Relaxed structures from a DFT study of the reaction Si-N + H2 → Si-H + H-N of one molecule with one Si-N bond in amorphous Si3N4

They can include metastable forms, forms that only their symmetry keeps from distorting, and reference structures, such as a clean host or a free molecule. Many lattices were held, and may come from another functional. Learned potentials proposed many of the starting structures, and made any amorphous part.

A cell of the film after the reaction (2 H, 64 N and 48 Si atoms), relaxed in r2SCAN+rVV10:
114
Lattice="10.3632 -0.0408 -0.1365 -0.0434 10.8633 -0.0032 -0.1375 -0.0039 10.6154" pbc="T T T"
Si 5.653 2.194 0.127
N 7.397 10.532 0.197
N 2.216 7.416 0.345
N 4.686 3.609 0.429
N 10.049 4.347 0.422
N 7.245 5.504 0.368
N 4.586 6.353 0.376
Si 1.383 8.931 0.358
Si 2.923 3.812 0.477
N 1.806 2.389 0.636
N 2.538 10.183 0.751
Si 5.596 5.091 0.911
Si 9.012 7.851 0.892
N 9.127 1.788 0.959
N 10.273 9.007 1.084
Si 0.19 2.862 1.204
Si 8.719 5.051 1.273
Si 2.263 0.881 1.442
Si 3.218 6.582 1.451
N 6.281 1.761 1.747
N 2.524 4.998 1.773
N 7.542 8.187 1.78
Si 7.259 9.889 1.812
N 9.509 6.52 1.939
Si 7.897 2.208 2.188
N 8.01 3.909 2.31
N 3.591 1.398 2.373
N 0.953 0.466 2.461
N 5.628 10.129 2.553
N 5.523 5.25 2.655
Si -0.005 9.895 2.687
Si 5.222 0.93 2.794
N 0.617 3.134 2.923
N 3.724 7.396 2.878
N 8.659 10.209 2.896
Si 1.712 4.497 3.224
Si 6.918 4.59 3.404
Si 7.497 7.557 3.419
Si 4.697 8.88 3.355
Si -0.075 7.086 3.56
Si 0.775 1.618 3.709
N 0.852 8.621 3.653
N 7.959 1.651 3.841
Si 4.906 6.438 3.752
Si 3.42 2.137 3.946
N 7.606 5.968 4.045
N 5.905 7.852 3.989
N 3.048 3.841 4.148
N 0.878 5.742 4.147
Si 8.648 0.224 4.36
N 4.916 1.471 4.396
N 8.978 7.803 4.512
N 3.584 9.486 4.51
N 6.414 3.621 4.645
H 8.78 3.781 4.61
N 10.256 0.625 4.686
N 2.1 1.579 4.842
Si 2.044 8.697 4.89
Si 7.847 2.74 5.197
N 4.511 5.796 5.536
Si 8.156 6.365 5.63
Si 3.398 4.291 5.749
N 8.155 10.358 5.843
Si 1.228 0.578 5.888
Si 1.003 5.849 5.925
N 2.139 7.253 5.914
Si 5.291 1.8 6.026
H 10.002 3.186 6.018
Si 5.833 4.536 5.95
Si 8.822 8.79 6.032
N 9.691 5.695 6.249
N 1.964 9.89 6.241
Si 3.834 9.947 6.196
N 6.928 1.715 6.438
N 4.66 3.395 6.473
N 7.564 7.76 6.544
N 9.185 2.891 6.573
N 7.239 5.135 6.587
N 2.02 4.631 6.723
N 4.4 0.58 6.837
Si 3.642 7.112 6.782
N 4.674 8.513 6.785
Si 8.717 4.571 7.176
N 10.061 8.735 7.171
Si 7.61 0.347 7.288
N 0.681 0.774 7.467
Si 6.286 8.33 7.499
Si 9.943 1.902 7.901
Si 1.109 9.951 7.959
N 6.632 9.965 8.111
Si 3.649 1.006 8.343
Si 2.006 3.7 8.32
N 3.034 2.474 8.451
N 3.395 6.932 8.484
N 8.733 0.917 8.589
N 2.726 10.414 8.629
N 0.326 3.366 8.679
N 6.164 7.056 8.74
Si 10.008 7.832 8.67
N 8.55 4.992 8.785
N 0.486 6.336 8.909
Si 10.156 4.764 9.392
N 0.72 9.069 9.391
Si 7.53 6.234 9.461
Si 2.078 6.409 9.49
Si 4.705 7.322 9.613
N 2.253 4.721 9.722
Si 5.992 10.216 9.702
N 6.832 2.332 9.783
N 8.689 7.514 9.827
N 4.705 0.671 9.906
N 4.795 8.997 10.053
Si 3.521 10.141 10.091
Si 8.023 1.246 10.174

A cell of the film with the gas or its products, at a minimum along the reaction's path (2 H, 64 N and 48 Si atoms), relaxed in r2SCAN+rVV10:
114
Lattice="10.6199 -0.1581 -0.1058 -0.1581 10.6905 -0.1411 -0.1058 -0.1411 10.4792" pbc="T T T"
N 7.161 5.91 -0.087
Si 0.38 1.413 0.139
Si 9.947 3.529 0.142
N 4.101 1.595 0.248
N 8.566 9.362 0.207
N 9.404 1.874 0.28
N 5.401 4.204 0.35
Si 8.838 5.722 0.307
N 3.472 9.434 0.333
N 2.193 6.537 0.395
Si 6.985 10.044 0.353
Si 4.615 8.082 0.631
N 9.859 6.948 0.849
N 6.993 0.925 1.118
Si 4.47 3.059 1.139
Si 3.369 0.299 1.179
Si 5.972 5.617 1.174
N 6.055 8.875 1.22
N 8.898 4.326 1.28
Si 0.931 7.277 1.357
Si 9.387 8.471 1.441
N 1.64 1.073 1.49
N 2.978 3.923 1.535
N 4.588 6.619 1.6
N 0.475 9.043 1.712
Si 3.046 5.705 2.015
Si 1.906 2.83 2.367
N 5.334 2.429 2.527
Si 0.581 10.587 2.51
N 9.875 0.422 2.732
Si 6.827 1.486 2.708
N 6.725 5.274 2.676
N 3.795 0.161 2.837
N 0.333 3.319 2.763
Si 8.205 4.358 2.821
N 1.538 6.401 2.783
N 8.286 8.113 2.79
Si 6.688 8.809 2.91
N 8.074 2.607 3.157
Si 9.704 1.955 3.325
N 6.586 10.519 3.466
Si 4.237 1.689 3.571
N 3.976 5.274 3.734
N 2.837 2.586 3.822
N 9.373 5.325 3.79
Si 5.598 5.807 3.863
Si 2.961 9.909 3.998
Si 9.079 7.16 4.094
N 5.773 7.692 4.056
N 2.861 8.194 4.142
N 1.358 10.492 4.089
Si 0.13 4.292 4.254
Si 1.452 7.265 4.334
N -0.049 8.175 4.416
Si 3.204 4.05 4.689
N 10.107 2.697 4.91
N 5.132 1.509 4.974
Si 4.31 8.16 5.039
Si 5.884 0.005 5.085
N 1.632 4.622 5.099
N 4.276 9.844 5.141
Si 0.191 9.761 5.152
N 6.37 5.523 5.365
N 9.73 0.058 5.525
N 8.196 7.559 5.536
H 9.633 5.222 5.872
Si 6.523 7.16 5.884
H 10.162 5.745 5.954
N 1.427 6.93 6.093
Si 10.228 1.64 6.193
N 4.021 3.648 6.178
Si 5.155 2.348 6.407
N 4.834 7.443 6.448
N 6.659 10.481 6.373
N 6.726 2.934 6.461
Si 8.517 -0.069 6.706
Si 6.711 4.616 6.705
Si 1.656 5.37 6.667
N 0.828 9.552 6.77
Si 8.549 7.718 7.237
N 8.912 1.513 7.356
N 0.982 1.721 7.351
N 8.328 4.53 7.362
Si 0.905 7.956 7.376
N 8.781 9.34 7.63
Si 7.928 2.834 7.654
N 0.577 4.444 7.651
N 6.939 7.279 7.66
Si 3.944 4.303 7.79
N 9.993 6.937 7.809
N 5.017 1.392 7.903
N 2.897 5.608 7.886
Si 6.01 -0.008 8.049
Si 9.796 5.182 8.016
Si 1.149 0.153 8.059
N 5.583 4.708 8.098
Si 5.316 7.724 8.088
N 4.892 9.389 8.441
Si 1.312 3.089 8.454
N 3.046 3.077 8.637
N 2.079 8.087 8.621
N 2.685 0.166 8.803
Si 3.697 1.551 9.015
Si 3.211 9.334 9.062
Si 8.933 9.908 9.193
N 7.346 0.054 9.328
N 7.296 2.878 9.297
Si 2.778 6.638 9.296
N 0.069 0.009 9.471
N 4.442 7.163 9.507
Si 6.384 4.334 9.559
N 9.654 4.759 9.621
N 0.728 2.835 10.045
Si 7.683 1.563 10.304

A cell of the film after the reaction (2 H, 64 N and 48 Si atoms), relaxed in r2SCAN+rVV10:
114
Lattice="10.6199 -0.1581 -0.1058 -0.1581 10.6905 -0.1411 -0.1058 -0.1411 10.4792" pbc="T T T"
N 7.16 5.92 -0.083
Si 9.936 3.563 0.067
Si 0.394 1.445 0.158
N 8.572 9.399 0.224
N 4.087 1.625 0.258
N 9.411 1.905 0.277
N 5.359 4.241 0.333
Si 8.851 5.756 0.27
N 3.465 9.462 0.336
N 2.19 6.562 0.397
Si 6.986 10.069 0.359
Si 4.606 8.112 0.636
N 9.866 6.989 0.809
N 7.003 0.953 1.126
Si 4.441 3.095 1.147
Si 3.355 0.328 1.187
Si 5.948 5.651 1.161
N 6.052 8.901 1.218
N 8.963 4.365 1.256
Si 0.932 7.305 1.357
Si 9.386 8.491 1.445
N 1.62 1.109 1.519
N 2.948 3.952 1.575
N 4.574 6.653 1.605
N 0.462 9.077 1.739
Si 3.038 5.734 2.036
N 5.341 2.464 2.518
Si 1.875 2.897 2.472
Si 0.567 10.628 2.531
N 6.71 5.298 2.644
Si 6.832 1.527 2.709
N 3.804 0.184 2.837
N 9.871 0.487 2.778
Si 8.219 4.437 2.774
N 1.535 6.436 2.79
N 8.288 8.151 2.787
Si 6.692 8.835 2.905
N 0.336 3.371 3.009
N 8.072 2.678 3.143
Si 9.704 2.042 3.29
N 6.756 -0.145 3.605
Si 4.265 1.704 3.568
N 3.989 5.299 3.741
N 9.287 5.429 3.755
Si 5.609 5.836 3.85
N 2.879 2.591 3.85
N 5.774 7.717 4.046
Si 2.967 9.944 3.998
Si 9.061 7.196 4.104
N 2.872 8.234 4.114
N 1.36 10.527 4.104
Si 1.462 7.308 4.328
N -0.052 8.199 4.441
Si 0.032 4.51 4.566
Si 3.257 4.055 4.708
N 5.175 1.528 4.966
Si 4.311 8.183 5.031
Si 5.898 0.014 5.084
N 9.847 2.775 5.059
N 4.281 9.87 5.147
N 1.707 4.55 5.151
Si 0.206 9.776 5.166
H 8.867 3.016 5.29
N 6.388 5.545 5.351
N 8.176 7.636 5.531
N 9.746 0.072 5.566
H 10.291 5.131 5.718
Si 6.526 7.182 5.882
N 1.53 6.959 6.066
N 4.087 3.657 6.184
Si 10.226 1.603 6.296
Si 5.189 2.352 6.409
N 4.849 7.473 6.444
N 6.667 10.481 6.379
N 6.768 2.93 6.453
Si 1.66 5.384 6.648
Si 8.516 -0.088 6.732
Si 6.737 4.625 6.681
N 0.849 9.568 6.776
Si 8.559 7.721 7.221
N 8.37 4.515 7.29
Si 0.942 7.955 7.336
N 8.902 1.5 7.413
N 1.009 1.733 7.366
Si 7.934 2.849 7.687
N 0.63 4.459 7.692
N 10.02 6.917 7.696
N 6.952 7.275 7.664
N 8.796 9.336 7.66
Si 3.969 4.326 7.782
N 5.044 1.406 7.909
Si 9.822 5.183 7.936
N 2.917 5.624 7.887
Si 6.021 -0.002 8.055
Si 1.175 0.153 8.078
N 5.617 4.717 8.083
Si 5.329 7.732 8.091
N 4.906 9.399 8.449
Si 1.353 3.119 8.474
N 3.077 3.09 8.634
N 2.081 8.099 8.619
N 2.711 0.178 8.801
Si 3.72 1.565 9.02
Si 3.221 9.339 9.065
Si 8.95 9.929 9.211
N 7.351 0.073 9.336
N 7.301 2.907 9.317
Si 2.78 6.647 9.295
N 0.087 0.036 9.486
N 4.444 7.186 9.513
Si 6.373 4.358 9.565
N 9.626 4.793 9.555
N 0.734 2.865 10.048
Si 7.689 1.58 10.311
